Relaxed structures: Pbca HfO2(001) on Fm-3m Rb2TeCl6(100)

2 cells of HfO2(001) on 2 of Rb2TeCl6(100), with [100] along [001]; the film is strained by +1.8% and +0.7% in the plane and −0.8% along its normal. The learned potential PET-MAD placed the film on the substrate, for up to three pairs of terminations. DFT then relaxed up to 6 Å on each side of the interface, with the rest of the substrate held and the rest of the film rigid, and the same atoms of each slab alone.

The interface (48 Cl, 56 Hf, 112 O, 16 Rb and 8 Te atoms), relaxed in r2SCAN+rVV10:
240
Lattice="7.1728 7.1728 0 -7.1728 7.1728 0 0 0 53.76" pbc="T T F"
Cl -3.59 3.591 7.092
Cl 3.582 3.591 7.092
Rb -3.59 7.176 7.692
Rb 3.583 7.176 7.692
Te -3.585 3.587 9.689
Te 3.588 3.586 9.689
Cl -5.371 5.398 9.793
Cl -1.799 5.399 9.79
Cl 1.802 5.398 9.793
Cl 5.374 5.399 9.79
Cl -5.376 8.945 9.789
Cl -1.8 8.941 9.789
Cl 1.797 8.945 9.789
Cl 5.373 8.941 9.789
Cl -3.584 3.584 12.226
Cl -3.584 10.756 12.226
Rb 0.004 3.582 12.272
Cl 0 7.171 12.311
Rb 0.004 10.755 12.272
Cl 0 14.344 12.311
Rb -3.586 7.17 12.359
Rb 3.587 7.17 12.359
Te 0 0 14.862
Cl -1.796 1.796 14.862
Cl 1.796 1.796 14.862
Cl -5.376 5.376 14.862
Cl -1.796 5.376 14.862
Cl 1.796 5.376 14.862
Cl 5.376 5.376 14.862
Te 0 7.173 14.862
Cl -1.796 8.969 14.862
Cl 1.796 8.969 14.862
Cl 0 0 17.403
Cl -3.586 3.586 17.394
Rb 0 3.586 17.398
Cl 3.586 3.586 17.394
Rb -3.586 7.173 17.398
Cl 0 7.173 17.403
Rb 3.586 7.173 17.398
Rb 0 10.759 17.398
Cl -1.79 1.79 19.934
Cl 1.79 1.79 19.934
Te -3.586 3.586 19.934
Te 3.586 3.586 19.934
Cl -5.383 5.383 19.934
Cl -1.79 5.383 19.934
Cl 1.79 5.383 19.934
Cl 5.383 5.383 19.934
Cl -1.79 8.963 19.934
Cl 1.79 8.963 19.934
Rb 0.002 10.799 22.406
Rb -0.016 3.528 22.505
Cl -3.56 3.605 22.458
Cl 3.549 3.57 22.461
Rb 3.626 7.143 22.482
Cl -0.013 7.117 22.64
Rb -3.655 7.198 22.556
Cl 0.003 0.012 22.685
Cl 1.767 8.949 24.651
Cl -1.799 5.493 24.837
Cl -1.739 8.959 24.78
Cl -1.776 12.496 24.783
Cl 1.766 5.428 24.858
Cl 5.308 8.847 24.915
Cl 1.764 12.554 24.881
Cl 1.709 1.754 24.979
Te 0.033 7.218 25.043
Te -0.06 14.267 25.143
Rb -0.191 3.665 26.926
Rb 0.072 10.656 26.996
Cl -0.417 13.591 27.996
Cl 1.513 7.981 28.111
O 0.07 5.45 28.982
O -5.001 7.593 29.027
O 4.047 9.62 29.007
O -1.751 10.85 28.988
O 0.138 2.454 29.206
O 3.654 5.968 29.208
O -1.918 7.553 29.173
O 1.644 11.201 29.177
Hf 1.806 5.832 29.935
Hf -5.29 5.876 29.959
Hf 5.314 5.476 30.082
Hf -1.708 9.273 30.129
Hf 2.249 9.538 30.063
Hf 1.764 1.982 30.243
Hf -1.594 2.216 30.158
Hf -1.493 5.939 30.212
O 2.331 3.999 30.643
O -3.48 5.336 30.636
O 5.918 7.503 30.729
O 0.161 8.953 30.739
O 2.113 7.492 31.235
O 0.202 12.741 31.23
O -1.521 3.968 31.329
O -3.46 9.204 31.312
O 0.263 5.776 31.452
O -5.251 7.405 31.488
O 3.873 9.29 31.479
O -1.63 10.99 31.472
O 0.471 2.268 31.886
O 4.19 5.856 31.901
O -1.773 7.21 31.873
O 1.836 10.672 31.883
Hf 0.054 0.227 32.425
Hf 0.274 7.63 32.413
Hf 3.698 3.898 32.459
Hf -3.385 3.976 32.469
Hf 0.047 4.115 32.819
Hf -3.598 7.635 32.825
Hf 3.653 7.64 32.771
Hf 0.038 11.189 32.756
O 2.008 4.679 33.309
O -4.16 5.668 33.312
O 5.593 8.247 33.334
O -0.575 9.258 33.333
O 1.795 7.771 33.826
O -0.088 13.047 33.823
O -1.807 4.188 33.859
O -3.684 9.49 33.851
O -0.051 6.02 34.011
O -5.514 7.726 34.022
O 3.537 9.623 34.018
O -1.944 11.315 34.02
O 0.25 2.929 34.57
O 3.837 6.515 34.57
O -2.424 7.425 34.569
O 1.162 11.012 34.569
Hf -1.753 2.297 35.049
Hf -5.376 5.847 35.05
Hf 1.834 5.884 35.049
Hf -1.79 9.433 35.05
Hf 1.961 2.163 35.406
Hf -1.655 5.719 35.407
Hf 5.548 5.75 35.406
Hf 1.931 9.305 35.407
O 2.599 4.172 35.884
O -3.66 5.085 35.885
O 6.186 7.759 35.884
O -0.074 8.671 35.885
O 0.24 5.642 36.467
O -5.136 7.443 36.469
O 3.827 9.228 36.467
O -1.55 11.029 36.469
O -1.553 3.85 36.575
O 2.033 7.436 36.575
O -3.343 9.236 36.573
O 0.244 12.822 36.573
O 0.806 2.379 37.157
O 4.392 5.965 37.157
O -1.867 6.879 37.157
O 1.72 10.466 37.157
Hf 0.169 0.368 37.636
Hf -3.448 3.924 37.636
Hf 3.755 3.954 37.636
Hf 0.138 7.511 37.636
Hf 0.041 4.09 37.992
Hf -3.584 7.639 37.991
Hf 3.627 7.676 37.992
Hf 0.003 11.225 37.991
O 2.044 4.724 38.47
O -4.219 5.633 38.47
O 5.63 8.31 38.47
O -0.633 9.22 38.47
O -1.857 4.165 39.054
O 1.73 7.751 39.054
O -3.659 9.531 39.052
O -0.073 13.117 39.052
O -0.063 5.958 39.16
O -5.453 7.738 39.162
O 3.524 9.544 39.16
O -1.867 11.324 39.162
O 0.25 2.929 39.743
O 3.837 6.515 39.743
O -2.424 7.425 39.742
O 1.162 11.012 39.742
Hf -1.753 2.297 40.221
Hf -5.376 5.847 40.222
Hf 1.834 5.884 40.221
Hf -1.79 9.433 40.222
Hf 1.961 2.163 40.578
Hf -1.655 5.719 40.579
Hf 5.548 5.75 40.578
Hf 1.931 9.305 40.579
O 2.599 4.172 41.056
O -3.66 5.085 41.057
O 6.186 7.759 41.056
O -0.074 8.671 41.057
O 0.227 5.582 41.611
O -5.075 7.454 41.612
O 3.813 9.169 41.611
O -1.488 11.041 41.612
O -1.604 3.834 41.787
O 1.982 7.42 41.787
O -3.328 9.285 41.785
O 0.259 12.872 41.785
O 0.735 2.341 42.313
O 4.321 5.928 42.313
O -1.83 6.949 42.314
O 1.756 10.536 42.314
Hf 0.175 0.376 42.828
Hf -3.452 3.919 42.829
Hf 3.761 3.962 42.828
Hf 0.134 7.506 42.829
Hf -0.067 4.002 43.199
Hf 3.519 7.588 43.199
Hf -3.494 7.749 43.199
Hf 0.092 11.335 43.199
O 1.939 4.465 43.724
O -3.954 5.743 43.724
O 5.525 8.051 43.724
O -0.367 9.33 43.724
O -0.102 5.872 44.142
O -5.364 7.783 44.141
O 3.484 9.458 44.142
O -1.777 11.37 44.141
O -1.901 4.071 44.371
O 1.686 7.657 44.371
O -3.562 9.583 44.369
O 0.025 13.169 44.369
O 0.041 2.704 45.016
O 3.628 6.29 45.016
O -2.196 7.641 45.017
O 1.391 11.227 45.017
Hf -1.96 2.007 45.456
Hf 1.626 5.594 45.456
Hf -5.086 6.054 45.454
Hf -1.5 9.641 45.454
Hf 1.889 2.197 45.612
Hf -1.69 5.792 45.613
Hf 5.476 5.784 45.612
Hf 1.897 9.378 45.613
O 2.233 3.986 46.408
O -3.479 5.447 46.406
O 5.82 7.572 46.408
O 0.107 9.034 46.406
O -0.025 5.767 46.636
O -5.262 7.705 46.635
O 3.562 9.353 46.636
O -1.675 11.292 46.635

The strained slab of Pbca HfO2(001) alone (56 Hf and 112 O atoms), relaxed in r2SCAN+rVV10:
168
Lattice="7.1728 7.1728 0 -7.1728 7.1728 0 0 0 30.72" pbc="T T F"
O 0.212 5.857 6.545
O -5.357 7.462 6.545
O 3.799 9.443 6.545
O -1.77 11.048 6.545
O 0.068 2.584 6.79
O 3.654 6.171 6.79
O -2.084 7.606 6.79
O 1.503 11.192 6.79
Hf -1.72 2.219 7.57
Hf -5.305 5.807 7.57
Hf 1.867 5.805 7.57
Hf -1.718 9.393 7.57
Hf 1.673 1.951 7.716
Hf 5.259 5.538 7.716
Hf -1.45 6 7.715
Hf 2.136 9.586 7.715
O 2.378 3.954 8.163
O -3.454 5.296 8.163
O 5.964 7.541 8.163
O 0.132 8.882 8.163
O -1.506 3.943 8.817
O 2.08 7.529 8.817
O -3.441 9.18 8.818
O 0.145 12.766 8.818
O 0.283 5.729 9.034
O -5.228 7.391 9.034
O 3.87 9.315 9.034
O -1.642 10.977 9.034
O 0.547 2.266 9.456
O 4.134 5.852 9.456
O -1.766 7.125 9.456
O 1.821 10.711 9.456
Hf 0.081 0.257 9.983
Hf 3.667 3.843 9.983
Hf -3.343 4.006 9.982
Hf 0.244 7.593 9.982
Hf 0.044 4.088 10.342
Hf -3.586 7.629 10.342
Hf 3.63 7.674 10.342
Hf 0 11.215 10.342
O 2.007 4.658 10.857
O -4.161 5.665 10.857
O 5.594 8.245 10.857
O -0.574 9.251 10.857
O -1.805 4.182 11.388
O 1.781 7.768 11.388
O -3.68 9.478 11.389
O -0.094 13.064 11.389
O -0.05 6.022 11.565
O -5.521 7.723 11.567
O 3.536 9.608 11.565
O -1.934 11.31 11.567
O 0.248 2.925 12.117
O 3.834 6.512 12.117
O -2.426 7.422 12.116
O 1.16 11.008 12.116
Hf -1.755 2.294 12.595
Hf -5.379 5.843 12.597
Hf 1.831 5.88 12.595
Hf -1.792 9.429 12.597
Hf 1.959 2.16 12.953
Hf -1.657 5.715 12.953
Hf 5.545 5.746 12.953
Hf 1.929 9.301 12.953
O 2.597 4.168 13.431
O -3.663 5.081 13.431
O 6.184 7.755 13.431
O -0.076 8.668 13.431
O 0.238 5.638 14.014
O -5.139 7.439 14.015
O 3.825 9.225 14.014
O -1.552 11.026 14.015
O -1.556 3.846 14.122
O 2.031 7.432 14.122
O -3.345 9.232 14.12
O 0.241 12.819 14.12
O 0.804 2.375 14.704
O 4.39 5.961 14.704
O -1.869 6.875 14.703
O 1.718 10.462 14.703
Hf 0.166 0.364 15.183
Hf -3.45 3.921 15.183
Hf 3.753 3.95 15.183
Hf 0.136 7.507 15.183
Hf 0.038 4.086 15.538
Hf -3.586 7.635 15.538
Hf 3.625 7.672 15.538
Hf 0.001 11.222 15.538
O 2.042 4.72 16.017
O -4.221 5.63 16.017
O 5.628 8.306 16.017
O -0.635 9.216 16.017
O -1.859 4.161 16.6
O 1.727 7.747 16.6
O -3.662 9.527 16.598
O -0.075 13.114 16.598
O -0.065 5.954 16.706
O -5.456 7.734 16.708
O 3.521 9.54 16.706
O -1.869 11.32 16.708
O 0.248 2.925 17.289
O 3.834 6.512 17.289
O -2.426 7.422 17.289
O 1.16 11.008 17.289
Hf -1.755 2.294 17.768
Hf -5.379 5.843 17.769
Hf 1.831 5.88 17.768
Hf -1.792 9.429 17.769
Hf 1.959 2.16 18.125
Hf -1.657 5.715 18.126
Hf 5.545 5.746 18.125
Hf 1.929 9.301 18.126
O 2.597 4.168 18.603
O -3.663 5.081 18.604
O 6.184 7.755 18.603
O -0.076 8.668 18.604
O 0.225 5.579 19.158
O -5.077 7.45 19.159
O 3.811 9.165 19.158
O -1.491 11.037 19.159
O -1.607 3.83 19.334
O 1.98 7.417 19.334
O -3.33 9.282 19.332
O 0.256 12.868 19.332
O 0.732 2.338 19.86
O 4.319 5.924 19.86
O -1.833 6.946 19.861
O 1.754 10.532 19.861
Hf 0.172 0.372 20.375
Hf -3.454 3.916 20.376
Hf 3.759 3.959 20.375
Hf 0.132 7.502 20.376
Hf -0.069 3.998 20.746
Hf 3.517 7.585 20.746
Hf -3.496 7.745 20.746
Hf 0.09 11.332 20.746
O 1.937 4.461 21.27
O -3.956 5.739 21.271
O 5.523 8.048 21.27
O -0.37 9.326 21.271
O -0.104 5.868 21.688
O -5.366 7.78 21.688
O 3.482 9.454 21.688
O -1.78 11.366 21.688
O -1.903 4.067 21.918
O 1.683 7.653 21.918
O -3.564 9.579 21.916
O 0.022 13.165 21.916
O 0.039 2.7 22.562
O 3.626 6.286 22.562
O -2.198 7.637 22.564
O 1.389 11.224 22.564
Hf -1.963 2.004 23.003
Hf 1.623 5.59 23.003
Hf -5.088 6.051 23.001
Hf -1.502 9.637 23.001
Hf 1.887 2.193 23.159
Hf -1.692 5.788 23.16
Hf 5.473 5.78 23.159
Hf 1.895 9.374 23.16
O 2.231 3.982 23.955
O -3.482 5.444 23.953
O 5.817 7.568 23.955
O 0.105 9.03 23.953
O -0.027 5.763 24.183
O -5.264 7.702 24.181
O 3.559 9.35 24.183
O -1.678 11.288 24.181
